Relaxed surfaces of CaGeN2 (I-42d)

Miller indices refer to the conventional cell with roughly a = 5.4 Å, c = 7.2 Å. A slab's termination, or an adsorbate's site, needn't be the most stable one. Unless it was free, the lattice is the bulk crystal's, which may come from another functional.

A (301) slab (24 Ca, 24 Ge and 48 N atoms), relaxed in r2SCAN with the first 42 atoms held:
96
Lattice="5.4195 0 0 0 22.1368 0 0 0 25.5691" pbc="T T F"
Ca 2.71 9.742 10.814
Ca 0 20.81 10.814
N 4.065 3.235 11.013
N 1.786 5.074 11.033
N 1.355 14.303 11.013
N 4.496 16.143 11.033
N 4.065 6.914 11.053
N 1.355 17.983 11.053
Ca 2.71 0.407 11.252
Ca 0 11.476 11.252
Ge 0 2.142 11.69
Ge 2.71 13.21 11.69
N 0.924 8.543 11.909
N 3.634 19.611 11.909
Ge 2.71 3.876 12.128
Ge 0 14.944 12.128
Ca 0 5.61 12.566
Ca 2.71 16.678 12.566
N 4.496 0.943 12.785
N 1.355 2.782 12.805
N 4.065 10.171 12.765
N 1.786 12.011 12.785
N 4.065 13.851 12.805
N 1.355 21.24 12.765
Ca 2.71 7.344 13.004
Ca 0 18.412 13.004
Ge 0 9.078 13.441
Ge 2.71 20.147 13.441
N 3.634 4.411 13.66
N 0.924 15.479 13.66
Ge 2.71 10.812 13.879
Ge 0 21.881 13.879
Ca 2.71 1.478 14.317
Ca 0 12.547 14.317
N 1.355 6.04 14.516
N 4.496 7.879 14.536
N 4.065 17.108 14.516
N 1.786 18.948 14.536
N 1.355 9.719 14.556
N 4.065 20.788 14.556
Ca 0 3.212 14.755
Ca 2.71 14.281 14.755
N 2.526 2.927 5.268
N 2.544 2.915 6.362
N 1.074 0.248 7.425
Ca 3.053 7.784 7.765
Ca 5.249 20.097 7.867
Ge 0.27 10.049 8.12
N 3.352 5.496 8.425
Ge 5.339 1.33 8.527
N 0.584 16.317 8.479
Ge 2.35 21.715 8.454
Ge 2.807 12.017 8.628
Ca 2.812 3.144 9.014
N 4.022 22.032 9.053
Ca 5.411 14.253 9.188
Ca 2.709 16.368 9.202
Ca 5.419 5.114 9.305
N 1.358 7.398 9.292
N 4.468 9.222 9.279
N 1.336 11.049 9.277
N 4.097 18.534 9.267
N 1.701 20.288 9.347
Ge 0.001 17.302 9.886
Ge 2.7 6.224 9.979
N 0.903 1.416 10.182
N 3.633 12.605 10.154
Ge 5.411 8.045 10.39
Ge 2.718 19.103 10.388
Ge 2.702 4.909 15.179
Ge 0.008 15.988 15.181
N 0.923 0.349 15.415
N 3.613 11.538 15.387
Ge 5.41 6.73 15.59
Ge 2.711 17.788 15.683
N 4.41 14.803 16.222
N 4.046 1.905 16.292
N 1.758 3.732 16.29
N 4.067 5.556 16.278
Ca 2.709 7.84 16.264
N 1.387 16.557 16.302
Ca -0.001 18.723 16.367
Ca 2.701 20.838 16.381
N 1.312 13.059 16.516
Ca 0.102 9.81 16.555
Ge 0.098 0.936 16.941
Ge 2.629 11.624 17.042
N 0.643 7.458 17.144
Ge 5.06 13.375 17.115
N 3.294 18.774 17.09
Ge 2.98 2.905 17.449
Ca 2.539 14.994 17.702
Ca 0.343 5.17 17.804
N 3.783 12.706 18.144
N 5.254 10.039 19.207
N 5.236 10.027 20.301
